Relaxed surfaces of CuAgAl2Te4 (P-4m2)

Miller indices refer to the conventional cell with roughly a = 4.3 Å, c = 12.2 Å. A slab's termination, or an adsorbate's site, needn't be the most stable one. Unless it was free, the lattice is the bulk crystal's, which may come from another functional.

A (001) slab (2 Ag, 4 Al, 2 Cu and 8 Te atoms), relaxed in r2SCAN+rVV10:
16
Lattice="5.959 0 0 0 5.959 0 0 0 26.8856" pbc="T T F"
Ag 0 0 8.351
Te 1.77 1.77 8.817
Te 4.189 4.189 8.817
Al 2.98 0 10.4
Al 0 2.98 10.4
Te 4.514 1.445 12.004
Te 1.445 4.514 12.004
Cu 2.98 2.98 13.34
Cu 0 0 13.546
Te 1.534 1.534 14.882
Te 4.425 4.425 14.882
Al 2.98 0 16.486
Al 0 2.98 16.486
Te 4.749 1.21 18.069
Te 1.21 4.749 18.069
Ag 2.98 2.98 18.535

A (001) slab (4 Ag, 8 Al, 4 Cu and 16 Te atoms), relaxed in r2SCAN+rVV10 with the first 18 atoms held:
32
Lattice="5.959 0 0 0 5.959 0 0 0 39.3711" pbc="T T F"
Cu 0 0 13.443
Cu 2.98 2.98 13.443
Te 1.49 1.49 14.875
Te 4.469 4.469 14.875
Al 2.98 0 16.42
Al 0 2.98 16.42
Te 4.469 1.49 17.944
Te 1.49 4.469 17.944
Ag 0 0 19.686
Ag 2.98 2.98 19.686
Te 1.49 1.49 21.427
Te 4.469 4.469 21.427
Al 2.98 0 22.952
Al 0 2.98 22.952
Te 4.469 1.49 24.496
Te 1.49 4.469 24.496
Cu 0 0 25.928
Cu 2.98 2.98 25.928
Ag 0 0 8.333
Te 1.767 1.767 8.807
Te 4.192 4.192 8.807
Al 2.98 0 10.391
Al 0 2.98 10.391
Te 4.487 1.472 11.994
Te 1.472 4.487 11.994
Te 1.507 1.507 27.377
Te 4.452 4.452 27.377
Al 2.98 0 28.98
Al 0 2.98 28.98
Te 4.747 1.212 30.564
Te 1.212 4.747 30.564
Ag 2.98 2.98 31.038
